Relaxed crystal structures

WO3 (P4/nmm), relaxed in HSE06:
{"group": "P4/nmm", "origin": 2, "cell": {"a": 5.28, "c": 3.982}, "sites": [["W", "2c", 0.25, 0.25, 0.0716], ["O", "2c", 0.25, 0.25, 0.5048], ["O", "4d", 0, 0, 0]]}

Ag2W2O7 (Fd-3m), relaxed in HSE06:
{"group": "Fd-3m", "origin": 2, "cell": {"a": 10.313}, "sites": [["W", "16c", 0, 0, 0], ["Ag", "16d", 0.5, 0.5, 0.5], ["O", "48f", 0.3052, 0.125, 0.125], ["O", "8b", 0.375, 0.375, 0.375]]}

Ag4WO5 (I-4), relaxed in HSE06:
{"group": "I-4", "cell": {"a": 8.742, "c": 4.914}, "sites": [["W", "2a", 0, 0, 0], ["O", "2d", 0, 0.5, 0.75], ["Ag", "8g", 0.0425, 0.3244, 0.4714], ["O", "8g", 0.0882, 0.1413, 0.2054]]}

Ag3W2O8 (C2/m), relaxed in HSE06:
{"group": "C2/m", "cell": {"a": 11.236, "b": 5.965, "c": 7.156, "beta": 117.44}, "sites": [["Ag", "2a", 0, 0, 0], ["Ag", "4f", 0.25, 0.25, 0.5], ["W", "4i", 0.4079, 0, 0.1799], ["O", "4i", 0.2769, 0, 0.9282], ["O", "4i", 0.3419, 0, 0.3656], ["O", "8j", 0.009, 0.2558, 0.2112]]}

Ag4WO5 (Cmcm), relaxed in HSE06:
{"group": "Cmcm", "cell": {"a": 9.427, "b": 13.44, "c": 6.706}, "sites": [["Ag", "4a", 0, 0, 0], ["Ag", "4b", 0, 0.5, 0], ["Ag", "8g", 0.1652, 0.2004, 0.25], ["W", "4c", 0, 0.7267, 0.25], ["O", "4c", 0, 0.0956, 0.25], ["O", "8g", 0.344, 0.3005, 0.25], ["O", "8f", 0, 0.6524, 0.0302]]}

Ag2W2O7 (Cmc21), relaxed in HSE06:
{"group": "Cmc2_1", "cell": {"a": 20.01, "b": 5.374, "c": 5.537}, "sites": [["W", "8b", 0.0914, 0.2491, 0.285], ["Ag", "8b", 0.2125, 0.741, 0.3221], ["O", "4a", 0, 0.1877, 0.2147], ["O", "8b", 0.1799, 0.3269, 0.2257], ["O", "8b", 0.0773, 0.4656, 0.5179], ["O", "8b", 0.1059, 1.0253, -0.0393]]}

Ag2W6O19 (Cmc21), relaxed in HSE06:
{"group": "Cmc2_1", "cell": {"a": 49.793, "b": 5.409, "c": 5.495}, "sites": [["W", "8b", 0.0373, 0.2501, 0.284], ["W", "8b", 0.1118, 0.25, 0.285], ["W", "8b", 0.186, 0.2474, 0.3009], ["Ag", "8b", 0.2348, 0.7276, 0.3334], ["O", "4a", 0, 0.22, 0.2272], ["O", "8b", 0.0746, 0.2825, 0.2274], ["O", "8b", 0.149, 0.2079, 0.2288], ["O", "8b", 0.2218, 0.3141, 0.2408], ["O", "8b", 0.0349, 0.497, 0.4908], ["O", "8b", 0.0397, -0.0016, 0.9892], ["O", "8b", 0.1146, 0.5012, 0.4869], ["O", "8b", 0.109, -0.0064, 0.9948], ["O", "8b", 0.1815, 0.4583, 0.5413], ["O", "8b", 0.1906, 0.0308, 0.9711]]}

Ag4WO5 (I4), relaxed in HSE06:
{"group": "I4", "cell": {"a": 8.928, "c": 3.98}, "sites": [["W", "2a", 0, 0, 0.06], ["O", "2a", 0, 0, 0.5], ["O", "8c", 0.0012, 0.211, -0.0073], ["Ag", "8c", 0.1461, 0.3598, 0.2306]]}

Ag10W3O14 (P2), relaxed in HSE06:
{"group": "P2", "cell": {"a": 8.522, "b": 3.973, "c": 12.639, "beta": 94.15}, "sites": [["Ag", "2e", 0.0987, 0, 0.7249], ["Ag", "2e", 0.1551, 0.0501, 0.4469], ["Ag", "2e", 0.1756, 0.509, 0.239], ["Ag", "2e", 0.3234, 0.4919, 0.8932], ["Ag", "2e", 0.3956, 0.9965, 0.0986], ["W", "1a", 0, 0.9142, 0], ["W", "2e", 0.4621, 0.2276, 0.6451], ["O", "1a", 0, 0.3561, 0], ["O", "1d", 0.5, 0.1673, 0.5], ["O", "2e", 0.0328, 0.8527, 0.1498], ["O", "2e", 0.2178, 0.8438, 0.9882], ["O", "2e", 0.2429, 0.1548, 0.6092], ["O", "2e", 0.3197, 0.1554, 0.3223], ["O", "2e", 0.4272, 0.1591, 0.7905], ["O", "2e", 0.4616, 0.6671, 0.6439]]}

Ag2WO4 (P1), relaxed in HSE06:
{"group": "P1", "cell": {"a": 9.203, "b": 6.846, "c": 3.964, "alpha": 72.8, "beta": 77.85, "gamma": 73.58}, "sites": [["W", "1a", 0.163, 0.013, 0.979], ["W", "1a", 0.8392, 0.9302, 0.0383], ["O", "1a", 0.1642, 0.0096, 0.4216], ["O", "1a", 0.8385, -0.0662, 0.5963], ["O", "1a", -0.0395, 0.1601, 0.9351], ["O", "1a", 1.0415, 0.7845, 0.0855], ["O", "1a", 0.2613, 0.2254, 0.7525], ["O", "1a", 0.7366, 0.7218, 0.2596], ["O", "1a", 0.3276, 0.7768, 0.96], ["O", "1a", 0.6784, 0.168, 0.073], ["Ag", "1a", 0.4746, 0.2121, 0.8855], ["Ag", "1a", 0.5283, 0.7328, 0.6071], ["Ag", "1a", 0.2646, 0.5012, 0.329], ["Ag", "1a", 0.7404, 0.4307, 0.154]]}

Ag26W7O34 (P2), relaxed in HSE06:
{"group": "P2", "cell": {"a": 8.753, "b": 3.975, "c": 30.497, "beta": 91.85}, "sites": [["W", "2e", 0.9515, 0.228, 0.0598], ["W", "2e", 0.4666, 0.9081, 0.2022], ["W", "2e", 0.9834, 0.3281, 0.3515], ["W", "1d", 0.5, 0.8942, 0.5], ["O", "1a", 0, 0.1679, 0], ["O", "2e", 0.9512, 0.6672, 0.0593], ["O", "2e", 0.741, 0.1546, 0.0444], ["O", "2e", 0.162, 0.1546, 0.0739], ["O", "2e", 0.9082, 0.1605, 0.1199], ["O", "2e", 0.4664, 0.3494, 0.2019], ["O", "2e", 0.4469, 0.8453, 0.1403], ["O", "2e", 0.4878, 0.8443, 0.2641], ["O", "2e", 0.6804, 0.8405, 0.1992], ["O", "2e", 0.2534, 0.8379, 0.2071], ["O", "2e", 0.9833, 0.7688, 0.3515], ["O", "2e", 0.9902, 0.2595, 0.2898], ["O", "2e", 0.9771, 0.2606, 0.4131], ["O", "2e", 0.199, 0.26, 0.3551], ["O", "2e", 0.7678, 0.2618, 0.3474], ["O", "1d", 0.5, 0.335, 0.5], ["O", "2e", 0.4836, 0.8285, 0.4383], ["O", "2e", 0.7146, 0.8263, 0.4973], ["Ag", "2e", 0.3314, 0.0372, 0.023], ["Ag", "2e", 0.3065, 0.5062, 0.105], ["Ag", "2e", 0.5867, 0.9983, 0.0901], ["Ag", "2e", 0.079, 0.9995, 0.1644], ["Ag", "2e", 0.7966, 0.4963, 0.1609], ["Ag", "2e", 0.3428, 0.0408, 0.3105], ["Ag", "2e", 0.6244, 0.5411, 0.305], ["Ag", "2e", 0.8391, 0.0339, 0.2449], ["Ag", "2e", 0.1253, 0.533, 0.2475], ["Ag", "2e", 0.3445, 0.5337, 0.3972], ["Ag", "2e", 0.6257, 0.0349, 0.3918], ["Ag", "2e", 0.128, 0.0328, 0.4578], ["Ag", "2e", 0.8439, 0.531, 0.4563]]}

Ag10W3O14 (P2), relaxed in r2SCAN:
{"group": "P2", "cell": {"a": 8.482, "b": 3.904, "c": 12.514, "beta": 94.1}, "sites": [["Ag", "2e", 0.0905, 0.0185, 0.7251], ["Ag", "2e", 0.141, 0.0898, 0.4444], ["Ag", "2e", 0.1836, 0.5198, 0.2414], ["Ag", "2e", 0.3241, 0.5079, 0.8867], ["Ag", "2e", 0.3973, 0.01, 0.0911], ["W", "1a", 0, 0.9457, 0], ["W", "2e", 0.4632, 0.069, 0.6467], ["O", "1a", 0, 0.401, 0], ["O", "1d", 0.5, 0.1238, 0.5], ["O", "2e", 0.0502, 0.8915, 0.1511], ["O", "2e", 0.2172, 0.885, 0.9762], ["O", "2e", 0.241, 0.1309, 0.6076], ["O", "2e", 0.3169, 0.1238, 0.3179], ["O", "2e", 0.4188, 0.1247, 0.7933], ["O", "2e", 0.4647, 0.6154, 0.6469]]}

Ag4WO5 (P4212), relaxed in r2SCAN:
{"group": "P42_12", "cell": {"a": 8.759, "c": 3.913}, "sites": [["W", "2c", 0, 0.5, 0.4246], ["O", "2c", 0, 0.5, 0.8782], ["O", "8g", 0.0399, 0.2871, 0.3658], ["Ag", "4e", 0.1601, 0.1601, 0], ["Ag", "4f", 0.3785, 0.3785, 0.5]]}

Ag26W7O34 (C2), relaxed in HSE06:
{"group": "C2", "cell": {"a": 12.596, "b": 4.018, "c": 43.248, "beta": 89.43}, "sites": [["W", "2a", 0, 0.75, 0], ["W", "4c", 0.2653, 0.1295, 0.1359], ["W", "4c", 0.2581, 0.453, 0.2816], ["W", "4c", 0.2502, 0.1282, 0.4272], ["O", "4c", 0.0902, 0.5117, 0.022], ["O", "4c", 0.922, -0.0161, 0.0264], ["O", "4c", 0.2653, 0.5647, 0.136], ["O", "4c", 0.3724, 0.0602, 0.1662], ["O", "4c", 0.161, 0.0594, 0.1675], ["O", "4c", 0.3701, 0.0591, 0.1048], ["O", "4c", 0.1597, 0.0597, 0.1057], ["O", "4c", 0.2581, 1.0178, 0.2816], ["O", "4c", 0.3583, 0.5227, 0.3136], ["O", "4c", 0.1471, 0.5217, 0.3111], ["O", "4c", 0.3691, 0.5217, 0.2522], ["O", "4c", 0.1579, 0.5227, 0.2496], ["O", "4c", 0.2503, 0.5632, 0.4272], ["O", "4c", 0.356, 0.0584, 0.4576], ["O", "4c", 0.1446, 0.0578, 0.4583], ["O", "4c", 0.3548, 0.0581, 0.3958], ["O", "4c", 0.1433, 0.0592, 0.3971], ["Ag", "4c", 0.135, 0.3003, 0.0636], ["Ag", "4c", 0.8875, 0.2488, 0.0665], ["Ag", "4c", 0.0136, 0.2945, 0.1675], ["Ag", "4c", 0.5188, 0.2881, 0.1071], ["Ag", "4c", 0.3714, 0.2909, 0.2092], ["Ag", "4c", 0.1585, 0.7919, 0.2086], ["Ag", "4c", 0.0061, 0.7886, 0.3128], ["Ag", "4c", 0.5101, 0.7887, 0.2504], ["Ag", "4c", 0.3579, 0.7909, 0.3547], ["Ag", "4c", 0.1441, 0.2908, 0.3541], ["Ag", "4c", -0.0027, 0.2933, 0.4583], ["Ag", "4c", 0.5023, 0.2931, 0.3961], ["Ag", "4c", 0.3569, 0.2956, 0.5004]]}

Ag26W7O34 (C2), relaxed in HSE06:
{"group": "C2", "cell": {"a": 26.652, "b": 5.071, "c": 18.971, "beta": 94.76}, "sites": [["W", "4c", 0.8838, 0.7822, 0.0522], ["W", "4c", 0.0863, 0.2365, 0.212], ["W", "4c", 0.2922, 0.75, 0.3536], ["W", "2b", 0, 0.7325, 0.5], ["O", "4c", 0.2358, 0.5048, 0.1334], ["O", "4c", 0.9398, 0.4919, 0.2856], ["O", "4c", 0.147, -0.014, 0.4264], ["O", "4c", 0.8837, 0.9661, 0.1314], ["O", "4c", 0.8615, 0.9755, 0.9791], ["O", "4c", 0.946, 0.6732, 0.0395], ["O", "4c", 0.8425, 0.5124, 0.0587], ["O", "4c", 0.0766, 0.4242, 0.2888], ["O", "4c", 0.0908, 0.4509, 0.1393], ["O", "4c", 0.1429, 0.0543, 0.2271], ["O", "4c", 0.0345, 0.0206, 0.193], ["O", "4c", 0.2835, 0.947, 0.4289], ["O", "4c", 0.3002, 0.9528, 0.2793], ["O", "4c", 0.3465, 0.552, 0.3714], ["O", "4c", 0.2387, 0.5469, 0.3353], ["O", "4c", 0.9908, 0.9323, 0.5745], ["O", "4c", 0.0539, 0.5321, 0.5192], ["Ag", "4c", 0.2673, 0.2229, 0.2045], ["Ag", "4c", 0.1893, 0.2451, 0.0718], ["Ag", "4c", 0.1889, 0.7812, 0.1779], ["Ag", "4c", 0.2866, 0.7711, 0.0955], ["Ag", "4c", 0.9739, 0.209, 0.3546], ["Ag", "4c", 0.9103, 0.2273, 0.2099], ["Ag", "4c", 0.8929, 0.7741, 0.3264], ["Ag", "4c", 0.9872, 0.759, 0.241], ["Ag", "4c", 0.1815, 0.7127, 0.4972], ["Ag", "4c", 0.112, 0.7051, 0.3582], ["Ag", "4c", 0.1011, 0.2625, 0.4717], ["Ag", "4c", 0.1926, 0.2681, 0.382], ["Ag", "4c", 1.0218, 0.6118, 0.0868]]}

Ag4WO5 (P4212), relaxed in HSE06:
{"group": "P42_12", "cell": {"a": 8.841, "c": 3.986}, "sites": [["W", "2c", 0, 0.5, 0.3909], ["O", "2c", 0, 0.5, 0.8306], ["O", "8g", 0.0262, 0.2885, 0.3242], ["Ag", "4e", 0.1565, 0.1565, 0], ["Ag", "4f", 0.3712, 0.3712, 0.5]]}

Ag4WO5 (C2/m), relaxed in HSE06:
{"group": "C2/m", "cell": {"a": 6.182, "b": 16.371, "c": 6.595, "beta": 108.7}, "sites": [["W", "4g", 0, 0.1002, 0], ["Ag", "4g", 0, 0.3066, 0], ["Ag", "2b", 0, 0.5, 0], ["Ag", "2c", 0, 0, 0.5], ["Ag", "4h", 0, 0.1831, 0.5], ["Ag", "4h", 0, 0.4069, 0.5], ["O", "4i", 0.9325, 0, 0.1577], ["O", "8j", 0.9097, 0.1716, 0.1746], ["O", "8j", 0.3019, 0.0966, 0.1852]]}
